Relaxed crystal structures

CoNb4S8 (P63/mmc), relaxed in r2SCAN:
{"group": "P6_3/mmc", "cell": {"a": 6.693, "c": 11.975}, "sites": [["Co", "2a", 0, 0, 0], ["Nb", "2b", 0, 0, 0.25], ["Nb", "6h", 0.4929, 0.9858, 0.25], ["S", "4f", "1/3", "2/3", 0.1166], ["S", "12k", 0.1667, 0.3334, 0.621]]}

NiNb4S8 (P63/mmc), relaxed in r2SCAN:
{"group": "P6_3/mmc", "cell": {"a": 6.692, "c": 11.988}, "sites": [["Ni", "2a", 0, 0, 0], ["Nb", "2b", 0, 0, 0.25], ["Nb", "6h", 0.493, 0.986, 0.25], ["S", "4f", "1/3", "2/3", 0.1166], ["S", "12k", 0.1667, 0.3334, 0.6209]]}

CoNb4Se8 (P63/mmc), relaxed in r2SCAN:
{"group": "P6_3/mmc", "cell": {"a": 6.977, "c": 12.615}, "sites": [["Co", "2a", 0, 0, 0], ["Nb", "2b", 0, 0, 0.25], ["Nb", "6h", 0.4901, 0.9802, 0.25], ["Se", "4f", "1/3", "2/3", 0.1127], ["Se", "12k", 0.1678, 0.3356, 0.6205]]}

FeNb4S8 (P63/mmc), relaxed in r2SCAN:
{"group": "P6_3/mmc", "cell": {"a": 6.707, "c": 12.121}, "sites": [["Fe", "2a", 0, 0, 0], ["Nb", "2b", 0, 0, 0.25], ["Nb", "6h", 0.4946, 0.9892, 0.25], ["S", "4f", "1/3", "2/3", 0.1196], ["S", "12k", 0.1676, 0.3352, 0.6221]]}

FeNb4Se8 (P63/mmc), relaxed in r2SCAN:
{"group": "P6_3/mmc", "cell": {"a": 6.978, "c": 12.857}, "sites": [["Fe", "2a", 0, 0, 0], ["Nb", "2b", 0, 0, 0.25], ["Nb", "6h", 0.4914, 0.9828, 0.25], ["Se", "4f", "1/3", "2/3", 0.1161], ["Se", "12k", 0.168, 0.336, 0.6223]]}

CrNb4S8 (P63/mmc), relaxed in r2SCAN:
{"group": "P6_3/mmc", "cell": {"a": 6.682, "c": 12.106}, "sites": [["Cr", "2a", 0, 0, 0], ["Nb", "2b", 0, 0, 0.25], ["Nb", "6h", 0.4937, 0.9874, 0.25], ["S", "4f", "1/3", "2/3", 0.1185], ["S", "12k", 0.1661, 0.3322, 0.6212]]}

Nb4VS8 (P63/mmc), relaxed in r2SCAN:
{"group": "P6_3/mmc", "cell": {"a": 6.685, "c": 12.232}, "sites": [["Nb", "2b", 0, 0, 0.25], ["Nb", "6h", 0.4947, 0.9894, 0.25], ["V", "2a", 0, 0, 0], ["S", "4f", "1/3", "2/3", 0.1208], ["S", "12k", 0.1661, 0.3322, 0.6224]]}

Nb4VSe8 (P63/mmc), relaxed in r2SCAN:
{"group": "P6_3/mmc", "cell": {"a": 6.973, "c": 12.821}, "sites": [["Nb", "2b", 0, 0, 0.25], ["Nb", "6h", 0.4929, 0.9858, 0.25], ["V", "2a", 0, 0, 0], ["Se", "4f", "1/3", "2/3", 0.1172], ["Se", "12k", 0.1675, 0.335, 0.6215]]}

TiNb4S8 (P63/mmc), relaxed in r2SCAN:
{"group": "P6_3/mmc", "cell": {"a": 6.681, "c": 12.318}, "sites": [["Ti", "2a", 0, 0, 0], ["Nb", "2b", 0, 0, 0.25], ["Nb", "6h", 0.4946, 0.9892, 0.25], ["S", "4f", "1/3", "2/3", 0.1214], ["S", "12k", 0.1666, 0.3332, 0.6224]]}
